Relaxed point defects in Cd2MgSe3 (Cmc21)

Each is one defect in a periodic cell, named by the atoms that it adds and removes. Nearby atoms may have rearranged, and its site needn't be the most stable one. Unless it was free, the lattice is the bulk crystal's, which may come from another functional.

Cd in place of one Se atom (Cd17Mg8Se23, charge +4), relaxed in r2SCAN+rVV10:
48
Lattice="0 7.4053 -6.9687 0 7.4053 6.9687 12.8258 0 0" pbc="T T T"
Se 6.416 8.622 -4.384
Se 4.536 4.847 -4.334
Se 8.295 4.84 -4.328
Se 0.004 4.951 -4.184
Se 2.037 8.634 -4.182
Se 10.796 8.626 -4.185
Cd 2.442 6.004 -3.614
Cd 10.391 5.997 -3.606
Cd 8.509 9.948 -3.517
Cd 4.326 9.951 -3.518
Mg 6.417 6.289 -3.412
Cd 0.004 7.537 -2.571
Se 2.012 6.342 -0.927
Se 10.817 6.336 -0.924
Se 6.416 6.379 -0.885
Se 4.336 9.971 -0.879
Se 8.498 9.968 -0.877
Se 10.705 13.514 -0.752
Se 4.328 2.547 -0.746
Se 8.508 2.541 -0.741
Se 2.129 13.524 -0.747
Se 0.003 2.607 -0.615
Cd 2.252 1.207 0.014
Cd 10.586 1.195 0.011
Mg 6.417 1.3 0.047
Cd 4.353 5.04 0.011
Cd 8.476 5.035 0.014
Mg 6.417 8.778 -0.009
Cd 4.428 12.443 0.016
Cd 8.408 12.436 0.023
Mg 0.004 5.133 0.087
Mg 0.004 12.83 0.309
Cd 2.646 8.528 0.366
Cd 10.186 8.521 0.366
Mg 0.001 2.603 2.109
Se 6.418 8.55 2.528
Se 0.011 5.029 2.614
Se 4.289 5.029 2.632
Se 8.553 5.027 2.634
Se 2.07 8.742 2.847
Se 10.767 8.741 2.846
Mg 6.422 6.19 3.448
Cd 2.159 6.196 3.58
Cd 10.687 6.195 3.574
Cd 4.385 9.794 3.606
Cd 8.451 9.788 3.612
Mg 0.006 9.943 3.712
Se 6.421 6.381 5.989

Cd in place of one Se atom (Cd17Mg8Se23, charge -2), relaxed in r2SCAN+rVV10:
48
Lattice="0 7.4053 -6.9687 0 7.4053 6.9687 12.8258 0 0" pbc="T T T"
Cd 2.636 8.426 -4.535
Se 6.44 8.667 -4.394
Se 10.755 8.659 -4.357
Se 8.357 4.955 -4.305
Se 3.986 5.385 -4.184
Cd 10.619 6.129 -3.585
Mg 6.277 6.289 -3.515
Cd 8.567 9.875 -3.535
Mg 0.226 9.436 -3.43
Cd 1.122 6.667 -3.109
Cd 4.192 10 -3.13
Se 12.745 2.552 -1.089
Se 2.054 13.464 -1.085
Se 4.351 2.443 -1.036
Se 10.8 6.097 -0.89
Se 6.44 6.289 -0.937
Se 8.572 9.844 -0.857
Se 0.07 9.909 -0.904
Se 10.734 13.526 -0.868
Se 6.421 13.694 -0.864
Se 8.515 2.458 -0.825
Se 2.125 6.065 -0.619
Se 4.448 10.014 -0.461
Cd 2.021 1.19 -0.113
Mg 0.031 12.326 -0.072
Cd 10.735 1.239 -0.036
Mg 6.376 1.297 0.02
Cd 4.385 4.835 0.013
Cd 8.554 4.984 -0.019
Cd 2.223 8.63 0.015
Cd 10.78 8.608 -0.046
Cd 8.526 12.347 0.014
Mg 0.024 4.821 0.052
Mg 6.505 8.641 0.06
Cd 4.202 12.584 0.175
Se 12.641 12.108 2.444
Se 0.076 4.539 2.586
Se 4.532 5.02 2.647
Se 8.522 5.004 2.647
Se 10.723 8.495 2.609
Se 6.426 8.666 2.605
Se 2.136 8.657 2.676
Cd 2.195 6.044 3.25
Cd 4.279 10.186 3.303
Mg 12.788 9.778 3.358
Cd 10.844 5.969 3.451
Mg 6.486 6.308 3.549
Cd 8.603 9.847 3.492

Cd in place of one Se atom (Cd17Mg8Se23, charge +1, atomic moments summing to 0.4 μB), relaxed in r2SCAN+rVV10:
48
Lattice="0 7.4053 -6.9687 0 7.4053 6.9687 12.8258 0 0" pbc="T T T"
Se 6.387 8.576 -4.395
Se 0.041 4.786 -4.293
Se 4.333 4.993 -4.272
Se 8.497 4.968 -4.307
Se 10.701 8.619 -4.298
Se 2.033 8.686 -4.184
Cd 10.72 6.087 -3.474
Mg 6.425 6.203 -3.451
Cd 8.485 9.881 -3.47
Cd 2.138 6.141 -3.371
Cd 4.307 9.907 -3.44
Cd 12.626 9.622 -1.73
Se 8.525 2.413 -0.854
Se 6.438 6.225 -0.9
Se 6.478 13.703 -0.897
Se 4.321 2.529 -0.775
Se 10.738 6.123 -0.822
Se 4.361 9.87 -0.806
Se 8.416 9.867 -0.822
Se 10.906 13.324 -0.821
Se 2.146 13.476 -0.789
Se -0.001 2.525 -0.651
Se 2.076 6.438 -0.742
Cd 10.568 1.005 -0.019
Mg 6.408 1.274 0.02
Cd 8.534 4.908 0.021
Mg 0.074 5.102 0.032
Cd 4.231 5.077 0.007
Mg 6.378 8.589 0.046
Cd 10.561 8.622 0.003
Cd 4.416 12.354 0.045
Cd 8.565 12.366 0.017
Cd 2.275 1.138 0.068
Cd 1.969 9.106 0.105
Mg 0.191 12.154 0.134
Mg 12.777 2.467 2.014
Se 0.042 4.898 2.62
Se 6.397 8.58 2.596
Se 4.368 4.981 2.655
Se 8.504 4.972 2.667
Se 10.786 8.67 2.66
Se 2.073 8.687 2.759
Cd 2.209 6.172 3.523
Mg 6.431 6.208 3.52
Cd 10.696 6.151 3.495
Cd 4.297 9.892 3.537
Cd 8.537 9.856 3.456
Mg 0.01 9.837 3.672

Cd in place of one Se atom (Cd17Mg8Se23, charge +3, atomic moments summing to 0.5 μB), relaxed in r2SCAN+rVV10:
48
Lattice="0 7.4053 -6.9687 0 7.4053 6.9687 12.8258 0 0" pbc="T T T"
Se 6.414 8.615 -4.387
Se 0.005 4.813 -4.304
Se 4.424 4.941 -4.296
Se 8.411 4.943 -4.297
Se 10.794 8.644 -4.181
Se 2.028 8.652 -4.168
Cd 2.228 6.046 -3.575
Cd 10.608 6.043 -3.569
Cd 4.312 9.923 -3.502
Cd 8.516 9.917 -3.495
Mg 6.417 6.268 -3.428
Cd 0.001 8.287 -1.999
Se 2.06 6.237 -0.897
Se 10.768 6.224 -0.894
Se 6.416 6.33 -0.892
Se 4.333 9.928 -0.854
Se 6.422 13.73 -0.94
Se 4.339 2.511 -0.781
Se 8.494 2.512 -0.792
Se 8.51 9.924 -0.848
Se 2.133 13.517 -0.789
Se 10.708 13.514 -0.802
Se 0.002 2.561 -0.628
Cd 2.268 1.188 0.042
Cd 10.559 1.181 0.032
Mg 6.42 1.27 0.037
Cd 4.34 5.009 0.016
Cd 8.488 5.005 0.022
Mg 6.42 8.709 0.01
Cd 4.398 12.403 0.05
Cd 8.447 12.401 0.049
Mg 0.006 5.093 0.052
Cd 2.458 8.562 0.247
Cd 10.408 8.566 0.227
Mg 0.006 12.743 0.219
Mg 12.822 2.586 2.102
Se 0.007 5.021 2.593
Se 4.323 5.005 2.645
Se 8.511 4.999 2.649
Se 6.414 8.574 2.552
Se 2.078 8.726 2.79
Se 10.759 8.729 2.776
Cd 2.177 6.189 3.529
Mg 6.419 6.208 3.483
Cd 10.66 6.193 3.514
Cd 4.36 9.861 3.549
Cd 8.474 9.86 3.537
Mg 0.004 9.875 3.692

Cd in place of one Se atom (Cd17Mg8Se23, charge -1, atomic moments summing to 0.5 μB), relaxed in r2SCAN+rVV10:
48
Lattice="0 7.4053 -6.9687 0 7.4053 6.9687 12.8258 0 0" pbc="T T T"
Cd 2.58 8.272 -4.513
Se 12.658 4.742 -4.44
Se 6.546 8.603 -4.448
Se 8.344 4.919 -4.322
Se 3.989 5.361 -4.264
Se 10.741 8.628 -4.346
Cd 10.564 6.102 -3.555
Mg 6.269 6.23 -3.538
Cd 8.603 9.907 -3.497
Cd 4.409 9.955 -3.457
Mg 0.127 9.484 -3.369
Cd 1.031 6.687 -2.97
Se 4.471 2.518 -1.05
Se 12.821 2.531 -0.987
Se 6.454 6.296 -0.969
Se 8.557 2.452 -0.858
Se 10.808 6.113 -0.865
Se 2.069 13.557 -0.949
Se 6.415 13.666 -0.913
Se 8.552 9.842 -0.842
Se 0.046 9.945 -0.849
Se 4.354 9.931 -0.751
Se 10.742 13.516 -0.841
Se 2.083 6.054 -0.574
Cd 2.239 1.336 -0.17
Cd 10.749 1.222 -0.03
Mg 6.448 1.258 -0.033
Cd 4.397 4.917 -0.006
Cd 8.554 4.973 -0.036
Cd 10.754 8.62 0.004
Mg 6.435 8.664 -0.012
Cd 8.524 12.35 0.003
Mg 0.035 12.359 0.004
Mg 12.816 4.816 0.124
Cd 2.171 8.62 0.051
Cd 4.246 12.448 0.098
Se 6.369 8.668 2.537
Se 4.443 5.047 2.634
Se 8.501 5.008 2.628
Se 0.068 4.559 2.66
Se 10.746 8.516 2.654
Se 2.132 8.675 2.702
Cd 4.267 10.192 3.287
Cd 2.136 6.09 3.385
Mg 12.799 9.811 3.44
Cd 10.806 5.987 3.48
Mg 6.456 6.302 3.503
Cd 8.566 9.809 3.457

One interstitial Mg atom (Cd32Mg17Se48, charge +2), relaxed in r2SCAN+rVV10:
97
Lattice="12.8258 -7.4053 0 -12.8258 -7.4053 0 0 -7.4053 -13.9374" pbc="T T T"
Cd 4.255 -17.25 -13.918
Cd -8.48 -17.204 -13.927
Cd -4.255 -17.25 -13.922
Cd 8.48 -17.203 -13.926
Cd -10.654 -13.659 -13.9
Cd 10.652 -13.66 -13.9
Mg -6.485 -13.591 -13.917
Mg 6.485 -13.591 -13.916
Mg 0 -9.912 -13.91
Mg 0.002 -14.874 -12.724
Se -0.001 -17.242 -11.455
Se -6.387 -13.683 -11.37
Se 6.385 -13.683 -11.37
Se -1.983 -13.628 -11.378
Se 1.984 -13.627 -11.373
Se -0.001 -9.918 -11.362
Se -4.382 -17.29 -11.285
Se 4.379 -17.289 -11.28
Se -10.74 -13.519 -11.266
Se 10.738 -13.52 -11.266
Se -4.284 -9.861 -11.286
Se 4.283 -9.862 -11.287
Mg -0.001 -19.714 -10.452
Cd -4.3 -12.36 -10.463
Cd 4.3 -12.359 -10.46
Mg -6.456 -16.062 -10.425
Mg 6.454 -16.062 -10.423
Cd -8.5 -12.394 -10.417
Cd 8.499 -12.393 -10.418
Mg -0.001 -12.249 -10.384
Cd -2.105 -8.624 -10.412
Cd 2.104 -8.623 -10.413
Cd -2.247 -16.136 -10.344
Cd 2.242 -16.137 -10.34
Se -0.001 -12.26 -7.86
Se -6.39 -8.584 -7.881
Se 6.388 -8.584 -7.883
Se -0.001 -4.859 -7.903
Se -2.077 -16.084 -7.751
Se -8.492 -12.38 -7.779
Se -4.307 -12.372 -7.834
Se 4.307 -12.372 -7.831
Se 8.492 -12.379 -7.78
Se -2.068 -8.662 -7.771
Se 2.068 -8.661 -7.773
Se 2.075 -16.083 -7.747
Mg -6.394 -13.6 -6.985
Mg 6.393 -13.599 -6.983
Cd -8.506 -9.866 -6.962
Cd 8.504 -9.866 -6.963
Cd -2.115 -6.152 -6.952
Cd 2.113 -6.152 -6.952
Mg -0.002 -17.321 -6.916
Cd -2.122 -13.558 -6.95
Cd 2.121 -13.556 -6.948
Cd -4.27 -9.863 -6.946
Mg 0 -9.875 -6.91
Cd 4.269 -9.862 -6.943
Se -6.445 -6.24 -4.43
Se 6.444 -6.24 -4.431
Se -0.001 -2.55 -4.364
Se -2.093 -13.554 -4.317
Se 2.092 -13.553 -4.315
Se 0.002 -9.942 -4.338
Se -8.481 -9.813 -4.322
Se -4.299 -9.826 -4.284
Se 4.299 -9.825 -4.282
Se 8.48 -9.813 -4.323
Se -2.081 -6.129 -4.281
Se 2.081 -6.13 -4.281
Cd -4.328 -4.929 -3.59
Cd 4.327 -4.93 -3.592
Mg -0.001 -12.36 -3.521
Cd -4.288 -12.346 -3.484
Cd 4.287 -12.345 -3.482
Cd -10.699 -8.652 -3.486
Cd 10.698 -8.653 -3.486
Mg -6.397 -8.611 -3.487
Cd -2.105 -8.629 -3.45
Mg 6.397 -8.611 -3.485
Cd 2.106 -8.628 -3.444
Mg 0.001 -4.925 -3.442
Se -0.001 -12.516 -0.97
Se -6.352 -8.545 -0.923
Se 6.352 -8.546 -0.922
Se -4.507 -4.875 -0.917
Se 4.509 -4.875 -0.918
Se -4.284 -12.347 -0.827
Se 4.284 -12.346 -0.825
Se -10.734 -8.739 -0.833
Se 10.734 -8.74 -0.834
Se 0.002 -4.961 -0.832
Se -1.96 -8.615 -0.714
Se 1.961 -8.611 -0.709
Cd -2.369 -6 -0.155
Mg 0.001 -10.206 -0.13
Cd 2.373 -5.996 -0.146

One interstitial Cd atom (Cd33Mg16Se48, charge +2), relaxed in r2SCAN+rVV10:
97
Lattice="12.8258 -7.4053 0 -12.8258 -7.4053 0 0 -7.4053 -13.9374" pbc="T T T"
Cd -4.271 -17.26 -13.918
Cd 4.268 -17.26 -13.918
Cd -8.486 -17.214 -13.93
Cd 8.486 -17.215 -13.93
Cd -10.655 -13.651 -13.904
Cd 10.655 -13.652 -13.904
Mg -6.478 -13.596 -13.918
Mg 6.479 -13.597 -13.918
Mg 0 -9.895 -13.911
Cd 0.004 -14.86 -12.751
Se -0.001 -17.294 -11.415
Se -6.399 -13.681 -11.371
Se 6.401 -13.681 -11.371
Se 0 -9.926 -11.364
Se -4.375 -17.287 -11.281
Se 4.374 -17.287 -11.28
Se -2.029 -13.6 -11.336
Se 2.033 -13.598 -11.334
Se -10.736 -13.535 -11.268
Se 10.737 -13.535 -11.268
Se -4.295 -9.853 -11.288
Se 4.295 -9.853 -11.289
Mg 0 -19.763 -10.431
Mg -6.446 -16.057 -10.422
Mg 6.446 -16.057 -10.422
Cd -8.509 -12.39 -10.417
Cd 8.51 -12.39 -10.416
Cd -4.344 -12.336 -10.443
Mg 0.001 -12.257 -10.381
Cd 4.349 -12.335 -10.441
Cd -2.107 -8.637 -10.415
Cd 2.107 -8.636 -10.415
Cd -2.24 -16.133 -10.332
Cd 2.237 -16.135 -10.332
Se 0 -12.266 -7.858
Se -6.394 -8.584 -7.881
Se 6.394 -8.585 -7.881
Se 0 -4.866 -7.89
Se -8.49 -12.381 -7.78
Se -4.311 -12.375 -7.819
Se 4.314 -12.375 -7.817
Se 8.492 -12.38 -7.779
Se -2.07 -8.668 -7.774
Se 2.072 -8.667 -7.775
Se -2.078 -16.086 -7.739
Se 2.078 -16.085 -7.739
Mg -6.398 -13.603 -6.977
Mg 6.4 -13.603 -6.976
Cd -8.505 -9.87 -6.955
Cd 8.504 -9.87 -6.954
Cd -2.119 -6.159 -6.954
Cd 2.119 -6.158 -6.955
Mg 0 -17.322 -6.917
Cd -2.12 -13.559 -6.945
Cd 2.122 -13.558 -6.946
Cd -4.275 -9.862 -6.948
Mg 0.001 -9.881 -6.92
Cd 4.275 -9.862 -6.946
Se 0.001 -9.951 -4.353
Se -6.44 -6.244 -4.425
Se 6.442 -6.244 -4.426
Se 0.001 -2.544 -4.368
Se -2.092 -13.554 -4.313
Se 2.094 -13.554 -4.313
Se -8.482 -9.819 -4.317
Se -4.308 -9.833 -4.29
Se 4.308 -9.832 -4.287
Se 8.482 -9.82 -4.315
Se -2.082 -6.132 -4.287
Se 2.084 -6.132 -4.288
Cd -4.324 -4.935 -3.579
Cd 4.326 -4.935 -3.582
Cd -4.289 -12.35 -3.484
Mg 0.001 -12.362 -3.516
Cd 4.291 -12.35 -3.483
Cd -10.697 -8.653 -3.486
Cd 10.698 -8.653 -3.486
Mg -6.399 -8.614 -3.484
Cd -2.109 -8.638 -3.481
Cd 2.109 -8.636 -3.48
Mg 6.4 -8.614 -3.483
Mg 0.001 -4.923 -3.467
Se 0 -12.5 -0.965
Se -6.361 -8.551 -0.923
Se 6.359 -8.552 -0.922
Se -4.489 -4.89 -0.908
Se 0.001 -4.926 -0.864
Se 4.492 -4.889 -0.91
Se -4.291 -12.353 -0.828
Se 4.292 -12.353 -0.827
Se -10.732 -8.731 -0.834
Se 10.732 -8.731 -0.834
Se -1.988 -8.64 -0.752
Se 1.986 -8.635 -0.749
Mg 0 -10.191 -0.11
Cd -2.342 -6.016 -0.149
Cd 2.345 -6.008 -0.145

One Mg vacancy (Cd32Mg15Se48, charge -2), relaxed in r2SCAN+rVV10:
95
Lattice="12.8258 -7.4053 0 -12.8258 -7.4053 0 0 -7.4053 -13.9374" pbc="T T T"
Cd -8.539 -17.253 -13.923
Cd -4.272 -17.272 -13.906
Cd 4.289 -17.273 -13.909
Cd 8.555 -17.253 -13.924
Mg -6.415 -13.586 -13.925
Cd -2.104 -13.57 -13.932
Cd 2.12 -13.572 -13.928
Mg 6.432 -13.585 -13.925
Mg 0.008 -9.879 -13.919
Mg 0.011 -17.324 -13.836
Cd 10.733 -13.55 -13.788
Cd -10.722 -13.549 -13.787
Se -6.418 -13.631 -11.371
Se 6.439 -13.629 -11.371
Se 0.011 -9.925 -11.368
Se 0.017 -17.56 -11.339
Se 4.343 -17.251 -11.268
Se -4.309 -17.246 -11.268
Se -2.069 -13.559 -11.284
Se 2.092 -13.558 -11.28
Se -4.303 -9.832 -11.276
Se 4.326 -9.828 -11.275
Se -10.947 -13.417 -11.202
Se 10.962 -13.416 -11.205
Cd -1.977 -16.138 -10.535
Cd 2.022 -16.137 -10.525
Mg -6.394 -16.026 -10.465
Mg 6.423 -16.023 -10.464
Cd -8.654 -12.415 -10.507
Cd -4.28 -12.355 -10.472
Cd 4.302 -12.35 -10.471
Cd 8.674 -12.408 -10.509
Mg 0.011 -12.31 -10.47
Cd -2.099 -8.503 -10.509
Cd 2.12 -8.503 -10.508
Se 0.006 -4.851 -8.086
Se 0.009 -12.264 -7.902
Se -6.41 -8.569 -7.893
Se 6.428 -8.57 -7.895
Se -2.053 -16.082 -7.838
Se 2.077 -16.081 -7.83
Se -8.494 -12.386 -7.818
Se -4.323 -12.373 -7.806
Se 4.342 -12.372 -7.804
Se 8.511 -12.384 -7.82
Se -2.078 -8.651 -7.82
Se 2.096 -8.65 -7.819
Mg 0.009 -17.394 -7.02
Mg -6.419 -13.585 -6.98
Cd -2.106 -13.587 -7
Cd 2.125 -13.584 -6.996
Mg 6.437 -13.583 -6.979
Cd -8.548 -9.876 -7.006
Mg 0.009 -9.864 -6.999
Cd 8.571 -9.873 -7.012
Cd -4.266 -9.847 -6.992
Cd 4.284 -9.846 -6.991
Cd -2.007 -6.088 -7.031
Cd 2.021 -6.087 -7.03
Se 0.007 -9.947 -4.43
Se -6.409 -6.236 -4.41
Se 6.424 -6.236 -4.411
Se 0.008 -2.532 -4.427
Se -2.072 -13.541 -4.34
Se 2.086 -13.541 -4.337
Se -8.488 -9.838 -4.332
Se -4.326 -9.842 -4.326
Se 4.342 -9.842 -4.325
Se 8.503 -9.836 -4.337
Se -2.08 -6.143 -4.332
Se 2.093 -6.143 -4.332
Cd -4.275 -12.354 -3.475
Cd 4.29 -12.354 -3.473
Mg 0.006 -12.324 -3.469
Cd -10.707 -8.649 -3.482
Mg -6.407 -8.622 -3.48
Cd -2.107 -8.647 -3.485
Cd 2.122 -8.647 -3.486
Mg 6.424 -8.622 -3.481
Cd 10.721 -8.649 -3.484
Cd -4.275 -4.946 -3.491
Mg 0.007 -4.921 -3.504
Cd 4.289 -4.949 -3.488
Se 0.006 -12.28 -0.936
Se -6.4 -8.571 -0.921
Se 6.416 -8.57 -0.922
Se 0.009 -4.859 -0.935
Se -4.307 -12.378 -0.832
Se 4.321 -12.38 -0.831
Se -2.059 -8.679 -0.834
Se 2.079 -8.678 -0.837
Se -10.739 -8.648 -0.835
Se 10.756 -8.649 -0.837
Se -4.324 -4.964 -0.834
Se 4.339 -4.964 -0.831

One Cd vacancy (Cd31Mg16Se48, charge -2), relaxed in r2SCAN+rVV10:
95
Lattice="12.8258 -7.4053 0 -12.8258 -7.4053 0 0 -7.4053 -13.9374" pbc="T T T"
Se -10.783 -13.539 -11.534
Se -0.017 -17.364 -11.391
Se 6.399 -13.652 -11.374
Se -6.455 -13.633 -11.374
Se 0.004 -9.941 -11.391
Se 4.326 -17.271 -11.297
Se -4.353 -17.244 -11.287
Se -2.101 -13.542 -11.28
Se 2.063 -13.55 -11.296
Se 10.739 -13.531 -11.31
Se -4.341 -9.838 -11.286
Se 4.296 -9.836 -11.309
Mg 0.075 -19.79 -10.502
Cd -2.122 -16.07 -10.471
Cd 2.117 -16.08 -10.492
Mg -6.454 -16.022 -10.476
Mg 6.384 -16.045 -10.458
Cd -8.701 -12.422 -10.512
Cd -4.336 -12.361 -10.469
Cd 8.538 -12.36 -10.471
Mg -0.011 -12.309 -10.465
Cd 4.272 -12.333 -10.477
Cd -2.11 -8.636 -10.492
Cd 2.106 -8.513 -10.516
Se -0.012 -12.27 -7.903
Se -6.431 -8.564 -7.889
Se 6.394 -8.573 -7.898
Se -0.012 -4.861 -7.911
Se -2.096 -16.073 -7.804
Se 2.068 -16.068 -7.828
Se -8.509 -12.372 -7.821
Se -4.344 -12.371 -7.798
Se 4.32 -12.374 -7.818
Se 8.478 -12.375 -7.801
Se -2.094 -8.667 -7.816
Se 2.068 -8.673 -7.824
Mg -0.004 -17.293 -6.965
Mg -6.438 -13.59 -6.967
Cd -2.125 -13.558 -6.954
Cd -8.56 -9.868 -6.961
Cd -4.306 -9.854 -6.961
Mg -0.006 -9.885 -6.965
Cd 4.263 -9.864 -6.956
Cd 8.517 -9.859 -6.96
Cd -2.122 -6.15 -6.968
Cd 2.107 -6.162 -6.985
Cd 2.111 -13.561 -6.94
Mg 6.39 -13.587 -6.944
Se -0.011 -9.95 -4.409
Se -6.45 -6.227 -4.393
Se 6.403 -6.234 -4.403
Se 0.006 -2.52 -4.411
Se -2.076 -13.528 -4.305
Se 2.078 -13.535 -4.323
Se 4.32 -9.863 -4.306
Se -8.528 -9.824 -4.311
Se -4.348 -9.832 -4.306
Se 8.49 -9.836 -4.305
Se -2.095 -6.133 -4.309
Se 2.065 -6.141 -4.32
Cd -4.293 -12.351 -3.46
Cd -2.119 -8.655 -3.465
Cd 2.111 -8.659 -3.459
Mg -6.442 -8.61 -3.453
Mg 6.392 -8.624 -3.466
Cd 10.716 -8.641 -3.456
Cd -4.324 -4.955 -3.465
Mg -0.007 -4.898 -3.473
Cd 4.272 -4.933 -3.476
Mg 0.015 -12.323 -3.367
Cd 4.263 -12.358 -3.301
Cd -10.726 -8.62 -3.328
Se 0.184 -12.347 -0.874
Se -6.446 -8.575 -0.902
Se 6.376 -8.58 -0.912
Se -0.01 -4.845 -0.915
Se -4.323 -12.392 -0.814
Se -2.08 -8.675 -0.816
Se 2.086 -8.682 -0.817
Se 10.738 -8.654 -0.815
Se -4.366 -4.977 -0.814
Se 4.326 -4.947 -0.826
Se 4.122 -12.513 -0.73
Se -10.781 -8.426 -0.745
Cd -1.978 -13.476 -0.069
Cd -8.702 -9.787 -0.061
Mg 0.006 -9.996 -0.044
Cd 4.284 -10.031 -0.045
Cd -4.318 -9.863 -0.019
Cd 8.526 -9.849 -0.019
Cd -2.131 -6.151 -0.009
Cd 2.115 -6.167 -0.023
Mg 6.401 -6.192 -0.004
Mg -6.534 -6.147 -0.022
Mg 0.08 -2.411 -0.037
